Relaxed structures from a DFT study of the I2 stacking fault on (0001) in a random wurtzite Al0.833B0.167N alloy

They can include metastable forms and reference structures, such as a clean host or a free molecule. Learned potentials proposed many of the starting structures, and made any amorphous part.

The alloy (Al60B12N72), relaxed in r2SCAN:
144
Lattice="9.0749 -5.2394 0 0 10.4787 0 -1.5125 -0.8732 14.6007" pbc="T T T"
Al 4.588 2.673 0.244
Al 3.103 5.215 0.191
B 6.113 5.302 0.234
Al 9.018 -5.171 0.328
B 7.534 -2.658 0.303
Al 4.576 -2.62 0.313
Al 6.067 -0.036 0.262
Al 1.469 2.595 0.291
Al 7.56 2.674 0.284
Al 0.003 5.163 0.266
Al 2.996 -0.013 0.386
Al 1.564 7.867 0.352
N 6.035 5.286 1.891
N 7.494 -2.595 1.957
N 6.041 0.024 2.11
N 4.566 2.603 2.128
N 3.048 5.197 2.086
N 4.364 -2.466 2.179
N 0.16 0.101 2.229
N 1.527 2.405 2.205
N 7.64 2.664 2.166
N 0.041 5.218 2.151
N 2.896 -0.077 2.301
N 1.716 7.941 2.254
Al 7.561 -4.33 2.643
Al -0.018 3.414 2.695
Al 3.029 3.444 2.729
Al 6.07 3.557 2.679
Al 4.516 6.208 2.702
B 3.049 -1.767 2.798
Al 5.97 -1.695 2.775
B 1.534 0.798 2.778
Al 4.519 0.834 2.773
Al 7.548 0.867 2.761
Al 1.576 6.118 2.757
Al 0.121 8.782 2.777
N 3.165 -1.816 4.424
N 1.56 0.84 4.4
N 7.506 -4.318 4.524
N -0.049 3.47 4.56
N 3.068 3.535 4.593
N 6.045 3.599 4.553
N 1.529 6.096 4.631
N 4.544 6.386 4.596
N 0.024 8.707 4.631
N 5.889 -1.61 4.69
N 4.702 0.794 4.654
N 7.383 0.776 4.651
Al 3.093 -0.074 5.113
Al -0.015 0.038 5.101
Al 1.526 2.604 5.085
Al 4.591 2.606 5.15
Al 7.458 -2.568 5.166
B 4.434 -2.475 5.189
B 5.993 -0.001 5.21
Al 7.516 2.618 5.168
Al -0.037 5.23 5.163
Al 3.123 5.322 5.223
Al 5.973 5.356 5.194
Al 1.615 7.877 5.161
N 4.305 -2.395 6.767
N 6.055 0.027 6.824
N 7.505 -2.624 7.017
N 2.983 -0.144 7.029
N -0.078 0.047 6.986
N 1.542 2.603 6.962
N 4.557 2.594 6.989
N 7.546 2.665 7.043
N 0.087 5.272 7.024
N 1.685 7.965 7.046
N 3.26 5.28 7.148
N 5.846 5.296 7.09
Al 5.914 -1.741 7.442
B 3.052 -1.742 7.472
Al 7.448 -4.364 7.648
Al 1.486 0.846 7.595
Al 4.531 0.85 7.564
Al 7.571 0.867 7.551
Al 3.069 3.436 7.621
Al 0.003 3.478 7.562
Al 1.649 6.163 7.623
Al 0.042 8.76 7.569
Al 5.997 3.489 7.699
B 4.581 5.722 7.778
N 3.078 -1.757 9.172
N 4.682 5.942 9.305
N 6.032 -1.724 9.354
N 7.571 0.863 9.433
N 0.033 3.433 9.41
N -0.025 8.714 9.439
N 7.351 -4.496 9.523
N 1.453 0.874 9.464
N 4.553 1.095 9.494
N 3.168 3.355 9.491
N 1.591 6.045 9.485
N 5.886 3.577 9.598
Al 4.551 -2.693 9.871
Al 3.035 0.01 9.931
Al 1.551 7.856 9.944
Al 7.553 -2.631 10.017
Al 6.026 0.027 10.02
Al 7.491 2.629 10.039
Al 0.014 5.175 10.04
B 6.021 5.195 10.045
Al -0.073 -0.021 10.055
Al 1.552 2.624 10.122
B 4.442 2.682 10.096
Al 3.125 5.123 10.052
N 6.036 5.271 11.649
N 4.33 2.709 11.742
N 4.534 -2.688 11.777
N 2.99 -0.015 11.803
N 1.506 7.802 11.82
N 7.774 -2.525 11.903
N -0.017 0.015 11.916
N 6.029 -0.032 11.881
N 7.506 2.585 11.906
N 0.01 5.029 11.935
N 3.067 5.047 11.928
N 1.542 2.806 12.021
Al 7.534 -4.315 12.438
Al 3.017 -1.767 12.419
Al 6.088 -1.81 12.444
Al 4.493 0.91 12.369
Al 5.939 3.526 12.371
Al 1.53 6.017 12.424
Al 7.577 0.803 12.477
Al 1.512 0.935 12.467
B 0.069 3.513 12.499
B 3.048 3.556 12.466
Al 4.558 6.054 12.478
Al -0.015 8.712 12.459
N 0.034 3.471 14.134
N 3.22 3.596 14.134
N 4.57 0.87 14.246
N 6.027 -1.98 14.335
N 3.007 -1.748 14.285
N 1.518 0.878 14.333
N 7.575 0.859 14.35
N 5.893 3.627 14.316
N 1.549 6.117 14.283
N -0.054 8.751 14.329
N 7.364 -4.266 14.35
N 4.675 6.045 14.388

The alloy (Al60B12N72), relaxed in r2SCAN:
144
Lattice="9.0749 -5.2394 0 0 10.4787 0 0 1.7465 14.6016" pbc="T T T"
Al 7.574 2.586 0.247
Al 3 5.168 0.234
Al 6.085 5.262 0.219
Al 4.622 -2.613 0.299
B 7.612 -2.568 0.312
Al 3.073 0.017 0.342
Al 6.09 0.019 0.306
B 9.051 -0.036 0.264
Al 4.504 2.629 0.33
Al 1.451 2.708 0.297
Al 9.06 5.275 0.282
Al 1.511 7.789 0.323
N 7.562 -2.559 1.944
N 9.046 0.011 1.929
N 7.557 2.643 2.098
N 6.062 5.2 2.102
N 3.229 0.087 2.246
N 5.884 0.162 2.174
N 1.677 2.728 2.204
N 3.062 4.992 2.158
N 4.573 7.841 2.166
N 1.55 7.852 2.195
N 0.066 10.515 2.165
N 4.409 2.556 2.265
Al 6.046 -1.631 2.735
Al 0.019 3.529 2.651
Al 1.521 6.027 2.678
Al 4.542 6.058 2.726
Al 7.57 6.172 2.674
Al 1.628 0.929 2.761
B 4.565 0.856 2.784
Al 7.504 0.922 2.758
B 3.058 3.419 2.753
Al 6.029 3.441 2.766
Al 9.053 3.488 2.775
Al 3.086 8.754 2.786
N 4.679 0.809 4.413
N 3.079 3.459 4.388
N 9.028 -1.698 4.529
N 1.477 6.083 4.547
N 6.065 -1.458 4.619
N 1.535 0.852 4.619
N 6.215 3.412 4.647
N 4.58 6.148 4.592
N 7.55 6.217 4.55
N 7.414 1.014 4.678
N 8.894 3.398 4.659
N 3.044 8.724 4.652
Al 4.608 2.546 5.111
Al 1.506 2.658 5.099
Al 3.043 5.216 5.091
Al 7.493 -2.503 5.199
Al 3.128 0.027 5.162
B 5.948 0.141 5.189
Al 8.98 0.053 5.16
B 7.509 2.62 5.205
Al 6.102 5.222 5.154
Al 9.028 5.242 5.166
Al 1.479 7.846 5.157
Al 4.639 7.941 5.224
N 5.817 0.233 6.763
N 7.563 2.648 6.818
N 9.019 -0.003 7.01
N 3.2 0.109 7.046
N 4.492 2.478 7.027
N 1.436 2.665 6.985
N 3.053 5.221 6.966
N 6.07 5.214 6.994
N 9.062 5.286 7.042
N 1.6 7.888 7.02
N 7.361 -2.567 7.097
N 4.775 7.897 7.151
Al 7.428 0.882 7.434
B 4.565 0.881 7.469
Al 0.007 8.723 7.539
Al 8.963 -1.741 7.648
Al 1.559 0.901 7.57
Al 2.996 3.465 7.599
Al 6.039 3.468 7.562
Al 1.512 6.098 7.562
Al 4.58 6.054 7.627
Al 3.162 8.782 7.619
Al 7.514 6.105 7.707
B 6.094 -2.144 7.785
N 4.591 0.864 9.175
N 6.193 -1.919 9.314
N 7.545 0.904 9.341
N 1.5 0.851 9.439
N 1.532 6.055 9.409
N 0.002 8.713 9.418
N 8.866 -1.868 9.523
N 2.956 3.495 9.468
N 6.05 3.714 9.489
N 4.667 5.971 9.499
N 3.103 8.66 9.484
N 7.417 6.197 9.609
Al 6.073 -0.062 9.867
Al 4.537 2.629 9.935
B 7.543 -2.665 10.044
Al 3.074 -0.011 9.951
Al 9.052 -0.003 10.02
Al 7.526 2.652 10.016
Al 9.025 5.231 10.028
Al 1.522 7.798 10.034
Al 1.434 2.593 10.058
Al 3.04 5.245 10.124
B 5.923 5.276 10.107
Al 4.634 7.738 10.067
N 7.559 -2.594 11.644
N 5.823 5.312 11.734
N 3.047 -0.074 11.833
N 6.081 -0.035 11.771
N 4.476 2.607 11.808
N 1.482 2.62 11.919
N 7.512 2.607 11.874
N 9.065 5.16 11.889
N 0.192 5.35 11.912
N 1.513 7.655 11.929
N 3.007 5.432 12.024
N 4.58 7.662 11.954
Al 7.487 6.104 12.293
Al 6.092 -1.769 12.439
Al 9.048 -1.689 12.448
Al 4.554 0.855 12.415
Al 5.972 3.535 12.386
Al 1.521 0.834 12.461
Al 7.619 0.857 12.498
Al 2.997 3.563 12.466
B 4.471 6.137 12.467
B 1.485 6.178 12.515
Al 0.001 8.621 12.484
Al 3.044 8.622 12.453
N 4.554 6.111 14.097
N 7.582 6.103 14.194
N 1.352 6.208 14.193
N 6.265 -1.621 14.326
N 1.525 0.852 14.344
N 4.578 0.879 14.28
N 2.965 3.521 14.326
N 6.02 3.512 14.263
N 3.078 8.705 14.333
N 8.909 -1.628 14.369
N 7.692 0.813 14.412
N 9.062 3.262 14.361

The alloy (Al60B12N72), relaxed in r2SCAN:
144
Lattice="9.0749 -5.2394 0 0 10.4787 0 1.5125 -0.8732 14.6074" pbc="T T T"
Al 0.034 5.173 0.236
Al 3.024 5.161 0.199
Al 6.109 5.239 0.222
Al 4.59 -2.594 0.33
Al 7.598 -2.617 0.313
B 0.047 0.061 0.293
B 1.488 2.579 0.251
Al 4.508 2.612 0.289
Al 7.62 2.674 0.27
Al 1.521 7.895 0.327
Al 6.028 0.011 0.363
Al 2.98 0.077 0.354
N 9.066 -5.175 1.937
N 1.446 2.67 1.919
N 9.072 0.008 2.091
N 7.593 2.603 2.148
N 3.06 5.218 2.102
N 6.057 5.211 2.105
N 4.738 -2.529 2.237
N 7.382 -2.466 2.176
N 3.195 0.112 2.243
N 4.564 2.417 2.201
N 1.595 7.896 2.198
N 5.924 -0.065 2.286
Al 1.519 0.933 2.642
Al 7.535 -4.265 2.716
Al 3.011 3.425 2.673
Al 6.058 3.452 2.739
Al 9.1 3.563 2.696
Al 4.58 6.128 2.747
B 6.073 -1.765 2.789
Al 3.149 -1.69 2.784
Al 8.994 -1.7 2.768
B 4.569 0.805 2.778
Al 7.554 0.829 2.766
Al 1.499 6.094 2.754
N 6.188 -1.814 4.417
N 4.594 0.847 4.398
N 1.459 0.932 4.522
N 2.978 3.475 4.543
N 7.565 -4.086 4.607
N 7.733 0.792 4.648
N 6.096 3.542 4.601
N 9.072 3.603 4.565
N 1.336 6.01 4.647
N 4.546 6.1 4.622
N 3.053 8.713 4.635
N 8.915 -1.611 4.685
Al 6.123 -0.074 5.108
Al 3.014 0.045 5.095
Al 4.551 2.609 5.083
Al 7.617 2.605 5.15
Al 9 -5.116 5.196
Al 4.641 -2.6 5.16
B 7.458 -2.478 5.189
B 9.02 -0.003 5.207
Al 1.412 2.679 5.162
Al 2.989 5.229 5.163
Al 6.141 5.327 5.228
Al 1.47 7.855 5.165
N 7.329 -2.393 6.769
N 9.08 0.026 6.823
N 4.714 -2.518 7.042
N 6.008 -0.147 7.021
N 2.947 0.045 6.979
N 1.456 2.616 7.012
N 4.564 2.603 6.962
N 7.581 2.591 6.989
N 3.116 5.267 7.022
N 1.498 7.9 7.042
N 8.868 5.296 7.093
N 6.28 5.281 7.156
Al 8.941 -1.742 7.44
B 6.073 -1.74 7.469
Al 1.525 6.101 7.547
Al 3.073 -1.722 7.558
Al 4.513 0.841 7.587
Al 7.551 0.846 7.563
Al 1.399 0.875 7.642
Al 6.094 3.432 7.621
Al 3.025 3.476 7.566
Al 4.669 6.165 7.634
Al 9.023 3.486 7.697
B 7.604 5.719 7.784
N 6.091 -1.752 9.182
N 7.703 5.938 9.314
N 9.058 -1.726 9.352
N 3.046 3.422 9.414
N 1.528 6.089 9.428
N 3.011 8.705 9.422
N 1.304 0.734 9.514
N 4.48 0.865 9.45
N 7.568 1.093 9.49
N 6.193 3.345 9.493
N 4.605 6.043 9.499
N 8.916 3.57 9.601
Al 7.568 -2.685 9.858
Al 4.57 -2.626 9.971
Al 2.959 -0.035 10.038
Al 6.054 0.014 9.955
Al 9.045 0.035 10.003
Al 1.493 2.59 10.025
B 9.058 5.194 10.046
Al 1.461 7.858 10.017
Al 4.569 2.608 10.104
B 7.474 2.677 10.1
Al 6.135 5.111 10.051
Al 3.036 5.156 10.062
N 9.078 -5.202 11.654
N 7.546 -2.661 11.755
N 5.994 0.006 11.845
N 7.367 2.714 11.76
N 3.029 -0.01 11.884
N 9.04 0.005 11.853
N 1.702 2.684 11.921
N 6.062 5.022 11.925
N 1.501 7.809 11.869
N 4.522 7.796 11.865
N 4.541 2.781 11.989
N 3.029 4.988 11.973
Al 6.037 -1.756 12.438
Al 9.095 -1.76 12.416
Al 7.511 0.923 12.4
B 6.011 3.505 12.447
Al 9.042 3.523 12.351
Al 7.558 6.066 12.397
Al 1.541 0.883 12.476
Al 4.492 0.953 12.494
B 3.066 3.44 12.512
Al 1.528 6.038 12.456
Al 4.546 6.001 12.459
Al 2.996 8.725 12.503
N 6.103 3.47 14.094
N 3.015 3.282 14.174
N 7.602 -4.352 14.257
N 9.048 -1.751 14.283
N 6.002 -1.705 14.312
N 7.57 0.909 14.291
N 9.268 3.635 14.286
N 1.554 6.091 14.31
N 4.559 6.111 14.336
N 2.885 -1.632 14.414
N 1.631 0.803 14.4
N 4.359 0.983 14.386

The alloy (Al60B12N72), relaxed in r2SCAN:
144
Lattice="9.0749 -5.2394 0 0 10.4787 0 0 -1.7465 14.6012" pbc="T T T"
Al 2.975 3.517 0.131
Al 9.062 3.549 0.248
Al 6.062 3.596 0.213
B 7.591 -4.297 0.292
Al 6.116 -1.831 0.325
B 9 -1.804 0.265
Al 7.55 0.834 0.273
Al 1.501 0.872 0.305
Al 4.522 0.852 0.319
Al 1.459 6.049 0.252
Al 4.591 6.129 0.26
Al 3.09 -1.749 0.37
N 7.615 -4.336 1.937
N 9.07 -1.772 1.909
N 3.044 3.567 2.034
N 7.477 0.859 2.139
N 6.02 3.592 2.102
N 1.483 6.111 2.142
N 0.026 8.732 2.117
N 5.903 -1.847 2.195
N 1.72 0.75 2.195
N 4.402 0.787 2.23
N 4.53 6.353 2.16
N 3.206 -1.663 2.284
Al 1.549 2.602 2.634
Al 7.53 -2.609 2.717
Al 0.048 0.013 2.683
Al 9.018 -0.039 2.706
Al 4.517 2.64 2.701
Al 7.545 2.657 2.706
Al 3.054 5.31 2.724
Al 6.06 5.397 2.71
Al 1.582 7.891 2.737
B 4.602 -2.58 2.764
Al 5.988 -0.071 2.79
B 3.11 -0.034 2.769
N 4.678 -2.667 4.407
N 3.09 -0.017 4.408
N 1.49 2.638 4.517
N 9.042 -5.186 4.559
N 8.896 -0.108 4.617
N 4.583 2.686 4.579
N 7.551 2.705 4.578
N 3.048 5.249 4.61
N 6.073 5.547 4.606
N 1.528 7.837 4.609
N 7.431 -2.476 4.656
N 6.203 -0.084 4.665
Al 1.518 -0.837 5.12
Al 3.045 1.75 5.095
Al 9 -3.421 5.152
B 5.949 -3.348 5.172
Al 4.608 -0.947 5.151
B 7.514 -0.878 5.186
Al 6.089 1.731 5.167
Al 9.029 1.733 5.176
Al 1.485 4.379 5.159
Al 4.641 4.474 5.221
Al 7.495 4.484 5.195
Al 3.13 7.022 5.157
N 5.823 -3.255 6.756
N 7.575 -0.844 6.815
N 9.03 -3.488 7.008
N 1.446 -0.833 6.997
N 3.054 1.736 6.971
N 6.062 1.72 7.002
N 9.066 1.785 7.05
N 1.605 4.406 7.02
N 3.204 7.094 7.044
N 4.497 -1.016 7.053
N 7.359 4.421 7.092
N 4.774 4.411 7.151
Al 7.433 -2.611 7.431
B 4.572 -2.615 7.474
Al 8.966 -5.234 7.632
Al 3.001 -0.023 7.608
Al 6.051 -0.025 7.569
Al 1.517 2.614 7.568
Al 4.581 2.567 7.636
Al 0.011 5.227 7.558
Al 3.163 5.293 7.627
Al 1.563 7.881 7.576
Al 7.512 2.613 7.698
B 6.096 4.844 7.783
N 4.596 -2.641 9.18
N 7.545 -2.597 9.346
N 6.193 5.064 9.31
N 1.538 2.559 9.415
N 0.006 5.219 9.442
N 1.499 7.83 9.442
N 8.868 -5.373 9.504
N 2.966 -0.004 9.474
N 6.063 0.219 9.497
N 4.677 2.477 9.509
N 3.095 5.162 9.49
N 7.402 2.697 9.598
Al 6.074 -3.569 9.876
Al 4.551 -0.872 9.936
Al 9.057 -3.517 10.006
Al 7.528 -0.85 10.025
Al 9.012 1.75 10.032
B 7.544 4.322 10.037
Al 3.074 6.97 9.956
Al 1.436 -0.903 10.05
Al 3.052 1.745 10.128
B 5.958 1.801 10.108
Al 4.63 4.246 10.063
Al 1.52 4.293 10.061
N 7.568 4.401 11.625
N 6.081 -3.568 11.788
N 4.504 -0.911 11.81
N 5.848 1.834 11.765
N 3.048 6.901 11.833
N 1.493 -0.879 11.907
N 7.514 -0.9 11.887
N 9.045 1.712 11.894
N 0.188 1.818 11.89
N 4.556 4.166 11.941
N 3.02 1.91 12.02
N 1.486 4.138 11.969
Al 4.564 -2.665 12.428
Al 3.019 0.038 12.444
Al 5.982 0.042 12.401
Al 7.494 2.676 12.355
Al 6.088 5.157 12.446
Al 9.06 -5.208 12.474
Al 7.625 -2.667 12.467
Al 9.058 -0.061 12.465
B 1.444 2.606 12.526
B 4.466 2.659 12.469
Al 3.022 5.119 12.463
Al 1.534 7.821 12.456
N 4.525 2.644 14.08
N 1.313 2.501 14.165
N 4.623 -2.66 14.289
N 3.019 -0.018 14.291
N 6.04 0.037 14.289
N 9.039 0.019 14.309
N 7.591 2.878 14.278
N 6.249 5.132 14.329
N 3.024 5.217 14.324
N 1.563 7.847 14.315
N 8.934 -5.169 14.394
N 7.707 -2.746 14.363

The alloy (Al60B12N72), relaxed in r2SCAN:
144
Lattice="9.0749 -5.2394 0 0 10.4787 0 1.5125 0.8732 14.5998" pbc="T T T"
B 9.033 -1.776 0.249
Al 3.026 3.461 0.191
Al 1.465 6.021 0.247
Al 4.593 6.093 0.215
B 7.554 -4.266 0.297
Al 6.137 -1.749 0.318
Al 7.551 0.819 0.308
Al 1.45 0.9 0.257
Al 6.034 3.541 0.258
Al 9.017 3.549 0.26
Al 3.021 8.713 0.295
Al 4.59 0.884 0.359
N 9.129 -1.724 1.896
N 7.549 6.183 1.941
N 1.548 0.871 2.117
N 3.243 3.385 2.126
N 8.994 3.486 2.134
N 1.49 6.048 2.133
N 4.562 6.146 2.091
N 6.04 -1.509 2.191
N 7.396 0.771 2.191
N 5.914 3.416 2.179
N 3 8.735 2.177
N 4.715 0.96 2.275
Al 1.573 2.64 2.645
Al 7.581 -2.499 2.667
Al 3.099 0.039 2.749
B 4.629 2.589 2.73
Al 3.072 5.195 2.701
Al 6.069 5.25 2.677
Al 9.058 5.283 2.673
Al 4.567 7.914 2.748
B 6.109 0.034 2.775
Al 9.001 -0.017 2.759
Al 7.498 2.554 2.768
Al 1.448 7.825 2.753
N 6.188 -0.045 4.415
N 4.609 2.615 4.381
N 1.49 2.684 4.531
N 7.593 -2.333 4.575
N 3.047 -0.012 4.619
N 3.02 5.245 4.57
N 6.125 5.308 4.556
N 9.066 5.334 4.553
N 4.561 7.864 4.629
N 8.912 0.12 4.686
N 7.715 2.538 4.654
N 1.329 7.761 4.655
Al 6.118 1.678 5.143
Al 3.038 1.796 5.11
Al 4.586 4.373 5.097
Al 9.019 -3.37 5.178
Al 4.644 -0.837 5.168
B 7.474 -0.713 5.175
B 9.017 1.75 5.202
Al 1.437 4.437 5.161
Al 7.618 4.352 5.16
Al 2.998 6.998 5.178
Al 6.164 7.094 5.216
Al 1.468 9.607 5.179
N 7.332 -0.647 6.763
N 9.08 1.777 6.822
N 6.011 1.604 7.046
N 2.961 1.795 6.992
N 7.581 4.344 6.996
N 1.467 4.371 7.015
N 4.583 4.357 6.971
N 3.117 7.03 7.034
N 8.875 -3.431 7.082
N 4.714 -0.763 7.053
N 6.288 7.034 7.147
N 1.501 9.656 7.052
Al 8.942 0.007 7.433
B 6.082 0 7.478
Al 3.074 0.03 7.58
Al 1.405 2.626 7.634
Al 4.518 2.598 7.606
Al 7.559 2.599 7.569
Al 3.036 5.233 7.561
Al 6.102 5.192 7.636
Al 1.521 7.855 7.555
Al 4.678 7.914 7.632
Al 9.024 5.243 7.697
B 7.609 -3.002 7.774
N 6.106 -0.018 9.181
N 7.706 -2.79 9.308
N 9.058 0.024 9.347
N 3.054 5.18 9.409
N 1.519 7.846 9.438
N 3.007 -0.026 9.45
N 1.304 2.485 9.506
N 4.478 2.615 9.471
N 7.573 2.841 9.493
N 6.189 5.1 9.507
N 4.61 7.784 9.499
N 8.909 5.322 9.596
Al 7.585 -0.944 9.878
Al 6.063 1.749 9.934
B 9.05 -3.537 10.037
Al 4.584 -0.884 9.961
Al 9.044 1.774 10.015
Al 1.498 4.345 10
Al 1.439 9.612 10.037
Al 2.948 1.722 10.053
Al 4.564 4.363 10.122
B 7.466 4.424 10.106
Al 3.028 6.913 10.058
Al 6.147 6.868 10.066
N 9.069 -3.458 11.63
N 4.552 -0.952 11.843
N 7.589 -0.934 11.792
N 6.019 1.712 11.805
N 7.351 4.451 11.757
N 3.003 1.748 11.911
N 9.035 1.724 11.87
N 1.713 4.438 11.881
N 6.075 6.782 11.947
N 1.459 9.569 11.902
N 4.527 4.525 12.014
N 2.998 6.752 11.97
Al 3.022 -0.034 12.444
Al 6.069 -0.032 12.44
Al 7.506 2.658 12.386
Al 8.981 5.296 12.374
Al 4.532 7.731 12.447
Al 7.598 -2.683 12.453
Al 9.153 -0.036 12.45
Al 1.486 2.659 12.46
Al 4.539 2.651 12.455
B 2.992 5.206 12.517
B 5.983 5.258 12.464
Al 1.493 7.794 12.48
N 6.043 5.228 14.07
N 2.864 5.086 14.181
N 7.741 -2.676 14.344
N 9.253 -0.103 14.333
N 3.015 -0.002 14.296
N 6.105 -0.023 14.311
N 4.552 2.565 14.305
N 7.59 2.647 14.258
N 10.552 2.628 14.336
N 9.048 5.499 14.311
N 4.533 7.813 14.301
N 10.415 -2.532 14.371

The alloy (Al60B12N72), relaxed in r2SCAN:
144
Lattice="9.0749 -5.2394 0 0 10.4787 0 -1.5125 0.8732 14.6018" pbc="T T T"
Al 2.951 3.479 0.207
Al 6.04 3.559 0.204
Al 1.475 6.064 0.222
Al 4.584 6.11 0.227
B 7.578 -4.312 0.282
Al 6.161 -1.804 0.3
Al 3.035 -1.702 0.31
Al 4.523 0.843 0.305
Al 7.569 0.829 0.29
B 0.012 3.414 0.263
Al 9.026 3.565 0.272
Al 1.485 0.934 0.353
N 7.609 -4.363 1.909
N 0.2 3.385 1.956
N 5.972 3.505 2.085
N 1.514 6.14 2.098
N 4.52 6.178 2.113
N 6.092 -1.729 2.155
N 3 -1.502 2.197
N 4.378 0.778 2.195
N 7.515 0.834 2.159
N 2.895 3.421 2.154
N -0.047 8.75 2.16
N 1.679 0.979 2.261
Al 7.657 -2.624 2.622
Al 0.064 0.052 2.703
B 1.619 2.576 2.675
Al 4.478 2.57 2.746
Al 0.023 5.172 2.66
Al 3.013 5.241 2.715
Al 6.073 5.293 2.656
Al 1.516 7.914 2.735
Al 4.517 -2.491 2.767
B 3.085 0.037 2.77
Al 5.967 0.007 2.83
Al 7.489 2.603 2.754
N 1.574 2.623 4.345
N 3.159 -0.041 4.416
N 7.566 -2.588 4.518
N -0.014 5.221 4.542
N 6.072 5.331 4.54
N 4.545 -2.326 4.648
N 4.695 2.545 4.639
N 3.086 5.299 4.588
N 1.524 7.858 4.62
N 0.015 10.468 4.58
N 5.889 0.132 4.728
N 7.377 2.523 4.655
Al 3.092 1.688 5.125
Al 0.027 1.785 5.106
Al 1.549 4.364 5.098
Al 6 -3.375 5.178
Al 1.611 -0.84 5.151
Al 7.488 -0.826 5.153
B 4.436 -0.725 5.207
B 5.991 1.747 5.213
Al 4.604 4.358 5.152
Al 7.53 4.362 5.181
Al -0.034 6.979 5.164
Al 3.119 7.084 5.241
N 4.3 -0.645 6.785
N 6.053 1.783 6.829
N 7.517 -0.878 7.009
N 1.685 -0.766 7.041
N 2.984 1.608 7.035
N -0.058 1.788 6.986
N 4.561 4.344 6.992
N 1.551 4.351 6.973
N 0.089 7.019 7.025
N 7.558 4.413 7.052
N 5.85 7.041 7.084
N 3.256 7.028 7.164
Al 5.92 0.007 7.429
B 3.054 0.001 7.478
Al 7.457 -2.62 7.631
Al 0.053 0.027 7.578
Al 1.494 2.595 7.606
Al 4.532 2.6 7.57
Al 7.573 2.612 7.557
Al 0.006 5.227 7.563
Al 3.077 5.185 7.634
Al 1.646 7.912 7.634
Al 6.003 5.238 7.7
B 4.583 7.473 7.779
N 3.079 -0.017 9.184
N 6.036 0.023 9.345
N 4.684 7.686 9.311
N 7.57 2.603 9.441
N 0.027 5.18 9.411
N -0.014 10.453 9.442
N 7.357 -2.755 9.501
N 1.456 2.616 9.469
N 4.549 2.839 9.497
N 3.167 5.096 9.508
N 1.583 7.786 9.5
N 5.89 5.318 9.598
Al 4.565 -0.946 9.875
Al 3.037 1.75 9.939
Al 1.557 -0.882 9.963
Al 7.547 -0.898 10.003
Al -0.075 1.72 10.046
Al 6.019 1.77 10.022
Al 7.499 4.373 10.032
B 6.032 6.942 10.036
Al 1.539 4.364 10.119
B 4.441 4.416 10.11
Al 0.006 6.913 10.062
Al 3.12 6.865 10.065
N 6.055 -3.458 11.625
N 4.578 -0.943 11.793
N 2.991 1.711 11.811
N 4.328 4.445 11.768
N 1.524 9.537 11.843
N 7.766 -0.803 11.885
N 6.011 1.718 11.884
N -0.016 1.75 11.895
N 7.527 4.337 11.892
N 1.502 4.533 12.009
N -0.022 6.76 11.974
N 3.043 6.781 11.951
Al 3.056 -0.043 12.424
Al 1.505 2.662 12.447
Al 4.477 2.651 12.398
Al 5.97 5.293 12.352
Al 4.579 7.78 12.446
Al 7.552 -2.589 12.468
Al 6.14 -0.045 12.473
Al 7.547 2.567 12.468
B -0.042 5.216 12.518
B 2.928 5.263 12.475
Al 1.511 7.751 12.452
Al 0 10.464 12.463
N 2.98 5.236 14.096
N -0.172 5.112 14.167
N 4.734 -2.719 14.33
N -0.006 0.043 14.326
N 3.113 -0.048 14.285
N 1.506 2.594 14.29
N 4.538 2.627 14.281
N 7.531 2.656 14.314
N 6.045 5.489 14.273
N 1.518 7.864 14.311
N 7.428 -2.546 14.38
N 6.258 -0.124 14.375
